Relaxed structures: Fm-3m Ir(100) on Fm-3m SrO(100)

9 cells of Ir(100) on 5 of SrO(100), with [01-1] along [01-3]; the film is strained by +0.1% and +0.1% in the plane and +0.0% along its normal. The learned potential PET-MAD placed the film on the substrate, for up to three pairs of terminations. DFT then relaxed up to 6 Å on each side of the interface, with the rest of the substrate held and the rest of the film rigid, and the same atoms of each slab alone.

The interface (Ir63O35Sr35), relaxed in r2SCAN+rVV10:
133
Lattice="3.6408 7.2816 0 -7.2816 3.6408 0 0 0 43.2" pbc="T T F"
Sr 0 0 6.679
O -1.821 1.816 6.75
Sr -3.641 3.641 6.679
Sr 0 3.641 6.679
O -5.462 5.457 6.75
O -1.822 5.457 6.75
O 1.819 5.457 6.75
Sr -3.641 7.282 6.679
Sr 0 7.282 6.679
O -1.822 9.098 6.75
O -0.001 0.001 9.23
Sr -1.82 1.822 9.229
O -3.642 3.642 9.23
O -0.001 3.642 9.23
Sr -5.461 5.463 9.229
Sr -1.82 5.463 9.229
Sr 1.821 5.463 9.229
O -3.642 7.283 9.23
O -0.001 7.283 9.23
Sr -1.82 9.104 9.229
Sr 0 0 11.81
O -1.82 1.82 11.81
Sr -3.641 3.641 11.81
Sr 0 3.641 11.81
O -5.461 5.461 11.81
O -1.82 5.461 11.81
O 1.82 5.461 11.81
Sr -3.641 7.282 11.81
Sr 0 7.282 11.81
O -1.82 9.102 11.81
O 0 0 14.385
Sr -1.82 1.82 14.385
O -3.641 3.641 14.385
O 0 3.641 14.385
Sr -5.461 5.461 14.385
Sr -1.82 5.461 14.385
Sr 1.82 5.461 14.385
O -3.641 7.282 14.385
O 0 7.282 14.385
Sr -1.82 9.102 14.385
Sr 0 0 16.959
O -1.82 1.82 16.959
Sr -3.641 3.641 16.959
Sr 0 3.641 16.959
O -5.461 5.461 16.959
O -1.82 5.461 16.959
O 1.82 5.461 16.959
Sr -3.641 7.282 16.959
Sr 0 7.282 16.959
O -1.82 9.102 16.959
Sr -1.821 1.815 19.529
Sr -5.461 5.461 19.457
Sr -1.818 5.466 19.53
Sr 1.816 5.463 19.53
O 0.001 7.281 19.521
Sr -1.814 9.1 19.53
O 0.037 3.606 19.561
O -7.246 3.676 19.561
O -3.676 3.676 19.561
O -3.675 7.246 19.561
O -1.784 1.799 21.945
O 1.8 5.427 21.948
O -1.852 5.482 21.949
O -1.799 9.136 21.946
Sr -3.588 3.546 22.178
Sr -0.052 3.734 22.178
Sr 3.549 7.229 22.178
Sr -3.545 7.334 22.178
Sr 0.003 7.282 22.176
O -5.454 5.457 22.886
Ir -5.445 5.453 24.868
Ir 0.613 5.46 25.128
Ir -1.795 6.677 25.127
Ir 1.83 7.869 25.13
Ir -0.578 9.085 25.129
Ir -0.632 3.052 25.164
Ir -2.975 4.212 25.162
Ir -4.205 7.921 25.164
Ir -3.044 10.265 25.162
Ir 0.049 1.21 26.934
Ir 1.235 3.601 26.934
Ir -4.842 3.664 26.932
Ir -3.656 6.054 26.933
Ir -2.436 2.407 26.987
Ir -1.172 4.857 26.987
Ir 2.434 6.085 26.988
Ir 0.017 7.272 26.986
Ir -2.398 8.461 26.987
Ir -0.591 3.019 28.89
Ir -3.017 4.246 28.89
Ir 0.634 5.44 28.898
Ir -5.444 5.452 28.889
Ir -1.816 6.656 28.898
Ir -4.237 7.88 28.89
Ir 1.85 7.89 28.897
Ir -0.6 9.105 28.897
Ir -3.01 10.306 28.89
Ir 0.017 1.205 30.824
Ir -2.41 2.419 30.824
Ir -4.837 3.632 30.824
Ir 1.231 3.632 30.824
Ir -1.196 4.846 30.824
Ir -3.624 6.059 30.824
Ir 2.445 6.059 30.824
Ir 0.017 7.273 30.824
Ir -2.41 8.486 30.824
Ir -0.59 3.024 32.753
Ir -3.017 4.237 32.753
Ir -5.444 5.451 32.753
Ir 0.624 5.451 32.753
Ir -1.803 6.665 32.753
Ir -4.231 7.878 32.753
Ir 1.837 7.878 32.753
Ir -0.59 9.092 32.753
Ir -3.017 10.305 32.753
Ir 0.018 1.202 34.679
Ir -2.409 2.415 34.679
Ir -4.836 3.629 34.679
Ir 1.232 3.629 34.679
Ir -1.196 4.843 34.679
Ir -3.623 6.056 34.679
Ir 2.445 6.056 34.679
Ir 0.018 7.27 34.679
Ir -2.409 8.483 34.679
Ir -0.586 3.021 36.5
Ir -3.014 4.235 36.5
Ir -5.441 5.448 36.5
Ir 0.627 5.448 36.5
Ir -1.8 6.662 36.5
Ir -4.227 7.875 36.5
Ir 1.841 7.875 36.5
Ir -0.586 9.089 36.5
Ir -3.014 10.303 36.5

The strained slab of Fm-3m Ir(100) alone (Ir63), relaxed in r2SCAN+rVV10:
63
Lattice="3.6408 7.2816 0 -7.2816 3.6408 0 0 0 25.6" pbc="T T F"
Ir -0.589 3.027 7.1
Ir -3.016 4.24 7.1
Ir -5.443 5.454 7.1
Ir 0.625 5.454 7.1
Ir -1.802 6.668 7.1
Ir -4.229 7.881 7.1
Ir 1.839 7.881 7.1
Ir -0.589 9.095 7.1
Ir -3.016 10.308 7.1
Ir 0.018 1.207 8.939
Ir -2.409 2.42 8.939
Ir -4.836 3.634 8.939
Ir 1.232 3.634 8.939
Ir -1.195 4.847 8.939
Ir -3.622 6.061 8.939
Ir 2.446 6.061 8.939
Ir 0.018 7.274 8.939
Ir -2.409 8.488 8.939
Ir -0.588 3.027 10.864
Ir -3.016 4.241 10.864
Ir -5.443 5.454 10.863
Ir 0.625 5.454 10.863
Ir -1.802 6.668 10.863
Ir -4.229 7.881 10.863
Ir 1.839 7.881 10.863
Ir -0.588 9.095 10.863
Ir -3.015 10.309 10.863
Ir 0.018 1.207 12.8
Ir -2.409 2.421 12.8
Ir -4.836 3.635 12.8
Ir 1.232 3.635 12.8
Ir -1.196 4.848 12.8
Ir -3.623 6.062 12.8
Ir 2.445 6.062 12.8
Ir 0.018 7.275 12.8
Ir -2.409 8.489 12.8
Ir -0.589 3.026 14.729
Ir -3.016 4.24 14.729
Ir -5.444 5.453 14.729
Ir 0.624 5.453 14.729
Ir -1.803 6.667 14.729
Ir -4.23 7.88 14.729
Ir 1.838 7.88 14.729
Ir -0.589 9.094 14.729
Ir -3.016 10.308 14.729
Ir 0.019 1.204 16.655
Ir -2.409 2.418 16.655
Ir -4.836 3.631 16.655
Ir 1.232 3.631 16.655
Ir -1.195 4.845 16.655
Ir -3.622 6.058 16.655
Ir 2.446 6.058 16.655
Ir 0.019 7.272 16.655
Ir -2.409 8.486 16.655
Ir -0.586 3.023 18.476
Ir -3.013 4.237 18.476
Ir -5.44 5.451 18.476
Ir 0.628 5.45 18.476
Ir -1.799 6.664 18.476
Ir -4.226 7.878 18.476
Ir 1.842 7.878 18.476
Ir -0.586 9.091 18.476
Ir -3.013 10.305 18.476
